Relaxed structures from a DFT study of N at the Σ13 (320)[001] symmetric tilt grain boundary in fcc Cu

They can include metastable forms and reference structures, such as a clean host or a free molecule. Learned potentials proposed many of the starting structures, and made any amorphous part.

A bicrystal and its third vector (Cu150N), relaxed in r2SCAN:
151
Lattice="5.3635 6.4461 0 -5.3635 6.4461 0 0 0 25.4074" pbc="T T T"
Cu -1.788 2.515 0
Cu 1.788 2.51 0
Cu -3.575 6.285 0
Cu 0 6.282 0
Cu 3.576 6.283 0
Cu 0.001 8.961 0
Cu -1.789 4.935 1.136
Cu 1.788 4.936 1.135
Cu 0.001 11.381 1.136
Cu 0 1.014 1.278
Cu -1.787 7.461 1.278
Cu 1.788 7.462 1.276
Cu 0.001 3.437 1.747
Cu -1.788 9.883 1.747
Cu 1.788 9.883 1.759
Cu -3.576 5.959 2.459
Cu 0.001 5.957 2.46
Cu 3.575 5.957 2.459
Cu -3.576 8.453 2.734
Cu -0.001 8.451 2.733
Cu 3.577 8.452 2.733
Cu -1.786 4.428 3.448
Cu -0.002 10.874 3.447
Cu 1.787 4.43 3.451
Cu -0.001 0.51 3.834
Cu -1.788 6.957 3.834
Cu 1.788 6.957 3.834
Cu -0.001 2.958 4.305
Cu -1.788 9.405 4.306
Cu 1.787 9.406 4.308
Cu -3.576 5.44 4.898
Cu 0.001 5.44 4.901
Cu 3.575 5.441 4.901
Cu -3.577 7.934 5.289
Cu 0.001 7.934 5.288
Cu 3.573 7.934 5.288
Cu -1.788 3.943 5.877
Cu 1.788 3.943 5.879
Cu 0 10.389 5.877
Cu -1.789 6.431 6.335
Cu 1.788 6.43 6.341
Cu 0 12.878 6.336
Cu 0.002 2.47 6.795
Cu -1.791 8.916 6.795
Cu 1.787 8.915 6.8
Cu -3.575 4.932 7.38
Cu 0 4.925 7.379
Cu 3.577 4.925 7.379
Cu -3.577 7.42 7.778
Cu -0.005 7.419 7.771
Cu 3.58 7.42 7.772
Cu -1.79 3.451 8.361
Cu 1.788 3.452 8.376
Cu 0.002 9.896 8.362
Cu -1.788 5.907 8.841
Cu 1.787 5.903 8.839
Cu 0.001 12.353 8.841
Cu 0 1.987 9.236
Cu -1.788 8.432 9.236
Cu 1.788 8.428 9.232
Cu -3.575 4.417 9.921
Cu -0.016 4.418 9.91
Cu 3.592 4.417 9.911
Cu -3.576 6.905 10.229
Cu 0.005 6.902 10.221
Cu 3.57 6.901 10.22
Cu -1.805 2.979 10.908
Cu 1.787 2.964 10.944
Cu 0.017 9.424 10.907
Cu -1.807 5.396 11.415
Cu 1.788 5.439 11.382
Cu 0.021 11.842 11.415
Cu -0.024 1.453 11.553
Cu -1.764 7.9 11.554
Cu 1.788 7.931 11.562
Cu -0.164 3.868 12.704
N 1.789 3.938 12.704
Cu -3.575 6.593 12.705
Cu -0.011 6.606 12.705
Cu 3.588 6.604 12.704
Cu -1.621 10.313 12.706
Cu 1.787 10.337 12.704
Cu 1.788 7.93 13.848
Cu -0.023 1.454 13.855
Cu -1.764 7.9 13.857
Cu -1.808 5.397 13.995
Cu 1.788 5.438 14.028
Cu 0.021 11.843 13.996
Cu -1.804 2.978 14.499
Cu 1.788 2.965 14.465
Cu 0.018 9.425 14.501
Cu -3.575 6.906 15.18
Cu 0.006 6.901 15.19
Cu 3.572 6.901 15.189
Cu -3.575 4.417 15.487
Cu -0.017 4.417 15.497
Cu 3.594 4.417 15.499
Cu 0.001 1.986 16.173
Cu -1.788 8.433 16.173
Cu 1.789 8.426 16.177
Cu -1.789 5.907 16.569
Cu 1.789 5.902 16.57
Cu 0.002 12.353 16.569
Cu -1.79 3.45 17.047
Cu 1.788 3.451 17.032
Cu 0.003 9.895 17.047
Cu -3.575 7.42 17.631
Cu -0.004 7.419 17.638
Cu 3.582 7.419 17.637
Cu -3.576 4.93 18.028
Cu -0.001 4.925 18.028
Cu 3.577 4.925 18.029
Cu 0.003 2.469 18.612
Cu -1.79 8.916 18.613
Cu 1.788 8.914 18.608
Cu -1.789 6.431 19.073
Cu 1.788 6.429 19.068
Cu 0.002 12.877 19.073
Cu -1.789 3.943 19.531
Cu 1.787 3.943 19.528
Cu 0.001 10.389 19.531
Cu -3.575 7.934 20.119
Cu 0.002 7.934 20.121
Cu 3.575 7.934 20.12
Cu -3.576 5.44 20.511
Cu 0 5.441 20.507
Cu 3.575 5.44 20.506
Cu 0 2.959 21.102
Cu -1.787 9.405 21.102
Cu 1.788 9.406 21.1
Cu 0 0.511 21.573
Cu -1.788 6.957 21.574
Cu 1.788 6.957 21.574
Cu -1.786 4.428 21.96
Cu 1.788 4.431 21.956
Cu -0.002 10.874 21.96
Cu -3.575 8.453 22.673
Cu -0.001 8.452 22.675
Cu 3.578 8.451 22.676
Cu -3.575 5.96 22.949
Cu 0 5.958 22.947
Cu 3.575 5.957 22.947
Cu 1.788 9.883 23.648
Cu 0.001 3.437 23.66
Cu -1.788 9.883 23.66
Cu 0 1.014 24.129
Cu -1.787 7.461 24.129
Cu 1.788 7.462 24.131
Cu -1.789 4.935 24.271
Cu 1.788 4.936 24.272
Cu 0.001 11.381 24.271

A bicrystal and its third vector (Cu50N), relaxed in r2SCAN:
51
Lattice="3.5757 0 0 1.7878 6.4461 -0.0003 0.0001 -0.0011 25.5394" pbc="T T T"
Cu 1.788 2.508 0.001
Cu 3.576 6.279 0.001
Cu 1.788 4.93 1.137
Cu 3.576 1.011 1.279
Cu 3.576 3.433 1.751
Cu 3.576 5.955 2.459
Cu 1.788 2.006 2.737
Cu 1.788 4.428 3.452
Cu 3.576 0.511 3.838
Cu 3.576 2.96 4.311
Cu 3.576 5.445 4.899
Cu 1.788 1.494 5.294
Cu 1.788 3.949 5.883
Cu 1.788 6.439 6.345
Cu 3.576 2.475 6.806
Cu 3.576 4.938 7.372
Cu 1.788 0.982 7.784
Cu 1.788 3.456 8.371
Cu 1.788 5.922 8.85
Cu 3.576 1.999 9.255
Cu 3.576 4.445 9.877
Cu 1.788 0.477 10.245
Cu 1.788 2.988 10.908
Cu 1.788 5.458 11.413
Cu 3.576 1.449 11.592
Cu 1.788 0.232 12.77
Cu 3.576 3.737 12.774
N 1.788 3.977 12.768
Cu 3.576 1.447 13.949
Cu 1.788 5.456 14.127
Cu 1.788 2.985 14.634
Cu 1.788 0.474 15.296
Cu 3.576 4.442 15.663
Cu 3.576 1.997 16.286
Cu 1.788 5.919 16.691
Cu 1.788 3.454 17.17
Cu 1.788 0.98 17.757
Cu 3.576 4.936 18.169
Cu 3.576 2.473 18.735
Cu 1.788 6.437 19.195
Cu 1.788 3.947 19.658
Cu 1.788 1.492 20.247
Cu 3.576 5.443 20.642
Cu 3.576 2.958 21.23
Cu 3.576 0.508 21.703
Cu 1.788 4.425 22.089
Cu 1.788 2.004 22.804
Cu 3.576 5.953 23.081
Cu 3.576 3.431 23.789
Cu 3.576 1.009 24.262
Cu 1.788 4.928 24.404
